Relaxed structures from a DFT study of a single Cu adatom on W(110) with Co in a quarter of its top layer

They can include metastable forms and reference structures, such as a clean host or a free molecule. Learned potentials proposed many of the starting structures, and made any amorphous part.

A clean slab (Co4W60, net moment 7.2 μB), relaxed in r2SCAN+rVV10 with the first 32 atoms held:
64
Lattice="10.9521 0 0 -3.6507 10.3257 0 0 0 22.2" pbc="T T F"
W 0 0 2
W 2.738 0 2
W 5.476 0 2
W 8.214 0 2
W -0.913 2.581 2
W 1.825 2.581 2
W 4.563 2.581 2
W 7.301 2.581 2
W -1.825 5.163 2
W 0.913 5.163 2
W 3.651 5.163 2
W 6.389 5.163 2
W -2.738 7.744 2
W 0 7.744 2
W 2.738 7.744 2
W 5.476 7.744 2
W 0.913 1.291 4.236
W 3.651 1.291 4.236
W 6.389 1.291 4.236
W 9.127 1.291 4.236
W 0 3.872 4.236
W 2.738 3.872 4.236
W 5.476 3.872 4.236
W 8.214 3.872 4.236
W -0.913 6.454 4.236
W 1.825 6.454 4.236
W 4.563 6.454 4.236
W 7.301 6.454 4.236
W -1.825 9.035 4.236
W 0.913 9.035 4.236
W 3.651 9.035 4.236
W 6.389 9.035 4.236
W 2.708 0.021 6.487
W 8.184 0.021 6.487
W -0.883 2.56 6.487
W 1.834 2.594 6.48
W 4.593 2.56 6.487
W 7.31 2.594 6.48
W 0.883 5.184 6.487
W 3.642 5.15 6.48
W 6.359 5.184 6.487
W 9.118 5.15 6.48
W -2.708 7.723 6.487
W 2.768 7.723 6.487
W 0.009 7.757 6.48
W 5.485 7.757 6.48
W 1.816 10.313 6.48
W 7.292 10.313 6.48
Co 0.913 1.291 8.528
Co 6.389 1.291 8.528
Co -0.913 6.454 8.528
Co 4.563 6.454 8.528
W 3.651 1.291 8.591
W 9.127 1.291 8.591
W 0 3.872 8.591
W 2.738 3.872 8.598
W 5.476 3.872 8.591
W 8.214 3.872 8.598
W 1.825 6.454 8.591
W 7.301 6.454 8.591
W -1.825 9.035 8.591
W 0.913 9.035 8.598
W 3.651 9.035 8.591
W 6.389 9.035 8.598

A clean slab (Co4W60, net moment 3.2 μB), relaxed in PBEsol with the first 32 atoms held:
64
Lattice="10.9275 0 0 -3.6425 10.3025 0 0 0 22.1501" pbc="T T F"
W 0 0 1.995
W 2.732 0 1.995
W 5.464 0 1.995
W 8.196 0 1.995
W -0.911 2.576 1.995
W 1.821 2.576 1.995
W 4.553 2.576 1.995
W 7.285 2.576 1.995
W -1.821 5.151 1.995
W 0.911 5.151 1.995
W 3.642 5.151 1.995
W 6.374 5.151 1.995
W -2.732 7.727 1.995
W 0 7.727 1.995
W 2.732 7.727 1.995
W 5.464 7.727 1.995
W 0.911 1.288 4.226
W 3.643 1.288 4.226
W 6.374 1.288 4.226
W 9.106 1.288 4.226
W 0 3.863 4.226
W 2.732 3.863 4.226
W 5.464 3.863 4.226
W 8.196 3.863 4.226
W -0.911 6.439 4.226
W 1.821 6.439 4.226
W 4.553 6.439 4.226
W 7.285 6.439 4.226
W -1.821 9.015 4.226
W 0.911 9.015 4.226
W 3.643 9.015 4.226
W 6.374 9.015 4.226
W 2.708 0.017 6.47
W 8.171 0.017 6.47
W -0.887 2.559 6.47
W 1.833 2.593 6.457
W 4.577 2.559 6.47
W 7.297 2.593 6.457
W 3.631 5.134 6.457
W 9.094 5.134 6.457
W 0.886 5.168 6.47
W 6.35 5.168 6.47
W -2.708 7.71 6.47
W 0.012 7.744 6.457
W 2.756 7.71 6.47
W 5.476 7.744 6.457
W 1.809 10.286 6.457
W 7.273 10.286 6.457
Co 0.911 1.288 8.388
Co 6.374 1.288 8.388
Co -0.911 6.439 8.388
Co 4.553 6.439 8.388
W 3.643 1.288 8.576
W 9.106 1.288 8.576
W 0 3.863 8.576
W 2.732 3.863 8.574
W 5.464 3.863 8.576
W 8.196 3.863 8.574
W 1.821 6.439 8.576
W 7.285 6.439 8.576
W -1.821 9.015 8.576
W 0.911 9.015 8.574
W 3.643 9.015 8.576
W 6.374 9.015 8.574

A clean slab (Co4W60, net moment 5.3 μB), relaxed in RPBE with the first 32 atoms held:
64
Lattice="11.0765 0 0 -3.6922 10.443 0 0 0 22.4522" pbc="T T F"
W 0 0 2.023
W 2.769 0 2.023
W 5.538 0 2.023
W 8.307 0 2.023
W -0.923 2.611 2.023
W 1.846 2.611 2.023
W 4.615 2.611 2.023
W 7.384 2.611 2.023
W -1.846 5.222 2.023
W 0.923 5.222 2.023
W 3.692 5.222 2.023
W 6.461 5.222 2.023
W -2.769 7.832 2.023
W 0 7.832 2.023
W 2.769 7.832 2.023
W 5.538 7.832 2.023
W 0.923 1.305 4.284
W 3.692 1.305 4.284
W 6.461 1.305 4.284
W 9.23 1.305 4.284
W 0 3.916 4.284
W 2.769 3.916 4.284
W 5.538 3.916 4.284
W 8.307 3.916 4.284
W -0.923 6.527 4.284
W 1.846 6.527 4.284
W 4.615 6.527 4.284
W 7.384 6.527 4.284
W -1.846 9.138 4.284
W 0.923 9.138 4.284
W 3.692 9.138 4.284
W 6.461 9.138 4.284
W 1.858 2.627 6.547
W 7.396 2.627 6.547
W 3.681 5.205 6.547
W 9.219 5.205 6.547
W 0.011 7.848 6.547
W 5.55 7.848 6.547
W 1.835 10.427 6.547
W 7.373 10.427 6.547
W 2.74 0.02 6.563
W 8.279 0.02 6.563
W -0.894 2.59 6.563
W 4.644 2.59 6.563
W 0.894 5.242 6.563
W 6.433 5.242 6.563
W -2.74 7.812 6.563
W 2.798 7.812 6.563
Co 0.923 1.305 8.564
Co 6.461 1.305 8.564
Co -0.923 6.527 8.564
Co 4.615 6.527 8.564
W 3.692 1.305 8.69
W 9.23 1.305 8.69
W 0 3.916 8.69
W 2.769 3.916 8.689
W 5.538 3.916 8.69
W 8.307 3.916 8.689
W 1.846 6.527 8.69
W 7.384 6.527 8.69
W -1.846 9.138 8.69
W 0.923 9.138 8.689
W 3.692 9.138 8.69
W 6.461 9.138 8.689
